Relaxed surfaces of LaCaAgSeS2 (Pnma)

Miller indices refer to the conventional cell with roughly a = 8.6 Å, b = 4.1 Å, c = 16.4 Å. A slab's termination, or an adsorbate's site, needn't be the most stable one. Unless it was free, the lattice is the bulk crystal's, which may come from another functional.

A (001) slab (4 Ag, 4 Ca, 4 La, 8 S and 4 Se atoms), relaxed in r2SCAN with the first 8 atoms held:
24
Lattice="4.076 0 0 0 8.6141 0 0 0 30.5703" pbc="T T F"
Ag 3.057 3.451 13.476
Se 1.019 5.044 13.653
S 3.057 1.013 14.019
Ca 3.057 6.846 14.586
Ca 1.019 1.768 15.984
S 1.019 7.601 16.551
Se 3.057 3.571 16.918
Ag 1.019 5.163 17.094
Ca 3.057 2.539 8.25
Se 1.019 0.692 8.464
S 3.057 5.206 8.518
Ag 3.057 7.66 8.676
La 1.019 5.279 10.592
S 3.057 2.853 10.916
S 3.057 7.338 11.47
La 1.019 0.888 11.74
La 3.057 7.727 18.83
S 1.019 1.276 19.1
S 1.019 5.762 19.655
La 3.057 3.335 19.978
Ag 1.019 0.955 21.894
S 1.019 3.408 22.052
Se 3.057 7.922 22.106
Ca 1.019 6.075 22.32

A (210) slab (16 Ag, 16 Ca, 16 La, 32 S and 16 Se atoms), relaxed in r2SCAN with the first 44 atoms held:
96
Lattice="11.8599 0 0 0 16.3277 0 0 0 27.3941" pbc="T T F"
Ca 8.801 8.863 11.742
Ca 2.871 15.629 11.742
Se 6.091 9.796 11.983
S 9.113 11.883 12.037
S 3.184 12.609 12.037
Se 0.161 14.695 11.983
Ag 0.248 1.809 12.065
Ag 6.178 6.355 12.065
La 0.318 11.697 12.131
La 6.248 12.794 12.131
La 3.464 3.533 12.302
La 9.394 4.631 12.302
S 6.528 3.719 12.397
S 0.598 4.445 12.397
Ag 3.533 9.973 12.368
Ag 9.463 14.519 12.368
Se 9.55 1.633 12.451
Se 3.621 6.531 12.451
Ca 6.84 0.699 12.692
Ca 0.91 7.465 12.692
S 2.019 1.266 13.741
S 7.949 6.898 13.741
S 10.821 9.43 13.653
S 4.891 15.062 13.653
Ca 6 8.863 14.702
Ca 0.07 15.629 14.702
Se 3.29 9.796 14.943
Se 9.22 14.695 14.943
Ag 9.307 1.809 15.026
Ag 3.377 6.355 15.026
S 6.312 11.883 14.998
S 0.382 12.609 14.998
La 9.376 11.697 15.092
La 3.446 12.794 15.092
La 0.662 3.533 15.263
La 6.592 4.631 15.263
Ag 0.732 9.973 15.329
Ag 6.662 14.519 15.329
Se 6.749 1.633 15.411
S 3.727 3.719 15.357
S 9.657 4.445 15.357
Se 0.819 6.531 15.411
Ca 4.039 0.699 15.652
Ca 9.969 7.465 15.652
S 7.076 1.487 7.997
S 1.146 6.677 7.997
Se 8.997 9.65 8.747
Se 3.067 14.842 8.747
Ca 11.635 8.731 8.959
Ca 5.705 15.761 8.959
Se 0.18 1.396 9.142
Se 6.11 6.768 9.142
S 0.015 12.231 9.208
S 5.945 12.261 9.208
Ag 6.414 9.6 9.339
La 3.114 12.052 9.338
La 9.044 12.439 9.338
Ag 0.485 14.892 9.339
La 6.223 3.653 9.421
La 0.293 4.511 9.421
Ag 2.638 1.648 9.541
Ag 8.568 6.516 9.541
Ca 9.272 1.142 9.617
S 9.211 3.943 9.55
S 3.281 4.221 9.55
Ca 3.342 7.021 9.617
S 1.823 9.489 10.602
S 7.753 15.002 10.602
S 4.734 1.259 10.874
S 10.664 6.905 10.874
S 8.106 9.423 16.52
S 2.177 15.068 16.52
S 11.017 1.326 16.792
S 5.087 6.838 16.792
Ca 3.568 9.306 17.777
S 3.629 12.106 17.844
S 9.559 12.385 17.844
Ca 9.498 15.185 17.777
Ag 10.202 9.812 17.853
Ag 4.272 14.679 17.853
La 6.617 11.816 17.973
La 0.687 12.675 17.973
Ag 6.426 1.436 18.055
La 9.726 3.888 18.056
La 3.796 4.275 18.056
Ag 0.496 6.728 18.055
S 0.965 4.067 18.186
S 6.895 4.097 18.186
Se 0.8 9.559 18.252
Se 6.73 14.932 18.252
Ca 1.205 0.567 18.435
Ca 7.135 7.597 18.435
Se 3.843 1.486 18.647
Se 9.773 6.678 18.647
S 5.764 9.651 19.397
S 11.694 14.841 19.397

A (013) slab (16 Ag, 16 Ca, 16 La, 32 S and 16 Se atoms), relaxed in r2SCAN with the first 40 atoms held:
96
Lattice="8.6141 0 0 0 20.3989 0 0 0 29.1252" pbc="T T F"
Ca 2.539 7.705 12.535
Ca 1.768 17.904 12.535
La 7.662 0.996 12.602
La 5.26 11.195 12.602
Ag 0.856 4.476 12.663
Ag 3.451 14.675 12.663
S 5.32 8.159 12.874
S 7.601 18.358 12.874
S 3.294 4.911 12.988
S 1.013 15.11 12.988
Ag 7.758 8.593 13.2
Ag 5.163 18.793 13.2
La 3.355 1.874 13.26
Ca 6.075 5.364 13.328
La 0.952 12.073 13.26
Ca 6.846 15.564 13.328
S 2.969 10.122 14.345
S 1.338 20.321 14.345
Se 7.878 3.395 14.4
Se 5.044 13.595 14.4
Se 0.736 7.23 14.726
Se 3.571 17.43 14.726
S 5.645 0.504 14.78
S 7.276 10.703 14.78
Ca 2.539 5.261 15.797
Ca 1.768 15.461 15.797
Ag 0.856 2.032 15.925
La 5.26 8.752 15.865
Ag 3.451 12.232 15.925
La 7.662 18.951 15.865
S 5.32 5.715 16.137
S 7.601 15.915 16.137
S 3.294 2.467 16.251
S 1.013 12.667 16.251
Ag 7.758 6.15 16.463
La 0.952 9.63 16.523
Ag 5.163 16.35 16.463
La 3.355 19.83 16.523
Ca 6.075 2.921 16.591
Ca 6.846 13.121 16.591
Se 5.108 2.872 7.911
Se 7.813 13.072 7.911
S 1.414 3.551 8.172
S 2.893 13.75 8.172
Ca 1.801 0.663 9.275
Ag 1.079 5.988 9.318
Ca 2.506 10.863 9.275
Ag 3.228 16.187 9.318
La 7.58 3.229 9.385
La 5.341 13.429 9.385
Ag 5.044 0.959 9.624
Ag 7.877 11.158 9.624
S 7.704 0.318 9.708
S 5.218 10.517 9.708
S 3.304 6.995 9.79
S 1.003 17.195 9.79
La 3.495 4.151 9.999
La 0.812 14.35 9.999
Ca 5.808 7.947 10.191
Ca 7.113 18.147 10.191
Se 7.618 5.842 10.798
Se 5.303 16.041 10.798
Se 0.617 9.644 11.188
Se 3.69 19.844 11.188
S 1.348 2.321 11.333
S 2.96 12.52 11.333
S 5.642 2.844 11.702
S 7.279 13.044 11.702
S 2.972 7.782 17.423
S 1.335 17.981 17.423
S 7.267 8.305 17.792
S 5.655 18.504 17.792
Se 7.997 0.982 17.937
Se 4.924 11.181 17.937
Se 0.996 4.784 18.328
Se 3.311 14.984 18.328
Ca 2.806 2.679 18.935
Ca 1.501 12.878 18.935
La 5.119 6.475 19.127
La 7.802 16.674 19.127
S 5.31 3.631 19.335
S 7.611 13.83 19.335
S 3.397 0.108 19.418
S 0.911 10.308 19.418
Ag 3.57 9.667 19.501
Ag 0.737 19.866 19.501
La 1.034 7.397 19.74
La 3.273 17.596 19.74
Ag 7.535 4.638 19.807
Ag 5.386 14.837 19.807
Ca 6.813 9.962 19.85
Ca 6.108 20.162 19.85
S 7.2 7.075 20.953
S 5.721 17.274 20.953
Se 3.506 7.753 21.214
Se 0.801 17.953 21.214

A (115) slab (20 Ag, 20 Ca, 20 La, 40 S and 20 Se atoms), relaxed in r2SCAN with the first 40 atoms held:
120
Lattice="9.5298 0 0 -0.8132 24.6161 0 0 0 26.6798" pbc="T T F"
Se 7.557 2.5 11.298
Ca 6.392 18.31 11.31
Se -0.636 19.731 11.298
Ag 9.192 7.578 11.396
La 4.805 22.439 11.437
S 2.542 2.832 11.494
Ca 2.731 5.755 11.528
S 4.863 10.378 11.467
Ca 5.055 2.318 12.708
S 5.245 5.241 12.742
Ag 8.125 0.494 12.84
La 2.168 10.25 12.799
S 2.11 22.311 12.769
Se 0.23 5.573 12.938
Se 7.61 12.958 12.938
Ca 0.581 14.379 12.926
Ag -0.068 17.96 13.104
La 6.062 8.143 13.2
S 8.756 9.481 13.232
S 3.095 13.113 13.291
S 2.135 16.819 13.389
S 6.004 20.451 13.448
La 8.698 21.789 13.48
Ag 5.298 11.972 13.576
Se 7.15 16.974 13.742
Se 5 24.359 13.742
Ag 7.448 4.821 13.84
Ca 4.649 15.553 13.753
S 0.798 0.075 13.938
S 3.119 7.621 13.91
La 3.062 19.682 13.881
Ca 0.988 2.998 13.972
S 3.501 2.484 15.185
La 0.425 7.492 15.243
S 0.367 19.554 15.213
Ca 2.499 24.177 15.151
Ag 5.568 22.353 15.284
Se 8.016 2.816 15.381
Se 5.866 10.201 15.382
Ca 8.368 11.622 15.37
Se 4.086 10.815 7.769
Se 2.427 17.932 7.825
S 5.984 2.679 7.879
Se 8.896 5.249 7.948
S 8.755 10.776 8.099
S 2.635 14.376 8.158
La 4.913 16.064 8.162
Ag 1.665 10.564 8.339
Ca 4.245 19.997 8.28
Ca 9.013 8.069 8.352
S 6.637 18.51 8.424
S 5.619 22.411 8.448
Ag 1.71 5.584 8.535
Se 0.889 22.443 8.496
Ag 3.271 23.05 8.489
La 0.009 13.558 8.59
S 6.476 13.637 8.607
Ag -0.249 17.897 8.632
S 0.809 1.272 8.655
La 3.417 2.644 8.801
La 7.416 0.687 9.022
Ca 7.996 21.11 9.017
S 4.037 5.561 9.051
Ca 4.439 8.523 9.273
Ca 6.65 4.885 9.807
Ag 0.155 3.446 9.865
La 3.973 12.76 9.969
Se 1.784 8.377 10.249
S 4.552 0.33 10.292
S 6.984 7.893 10.264
Se -0.283 15.856 10.405
Ag 1.654 20.893 10.408
Ca 2.234 17.248 10.638
La 7.828 10.838 10.818
S 0.973 12.191 10.87
Ag 6.971 14.513 10.927
S 4.731 15.944 10.917
S 3.813 19.661 11.015
La 0.862 24.491 10.984
S 7.715 23.129 11.058
S 7.045 6.802 15.621
La 4.368 5.44 15.696
S 1.417 10.271 15.665
S 0.499 13.987 15.763
Ag 7.788 15.419 15.753
S 4.257 17.741 15.81
La 6.932 19.094 15.862
Ca 2.996 12.684 16.042
Ag 3.576 9.039 16.272
Se 5.513 14.076 16.275
S 1.491 4.986 16.388
Se 3.446 21.555 16.431
S 7.776 22.038 16.416
La 1.257 17.172 16.711
Ag 5.889 1.87 16.815
Ca 8.923 0.431 16.873
Ca 0.791 21.409 17.407
S 1.193 24.371 17.629
La 8.157 4.629 17.658
Ca 6.764 8.822 17.663
La 2.626 2.671 17.879
S 5.234 4.044 18.025
Ag 5.479 12.035 18.048
S 8.283 16.294 18.072
La 5.221 16.374 18.09
Ag 3.52 24.348 18.145
Ag 1.958 6.882 18.191
Se 4.341 7.489 18.184
S 9.14 7.521 18.232
S 8.122 11.421 18.256
Ag 3.565 19.368 18.341
Ca 5.746 21.863 18.328
Ca 0.985 9.935 18.399
La 0.317 13.868 18.518
S 2.595 15.556 18.522
S 6.005 19.156 18.581
Se 6.677 0.067 18.732
S 0.059 2.637 18.801
Se 2.803 12 18.855
Se 1.144 19.117 18.91
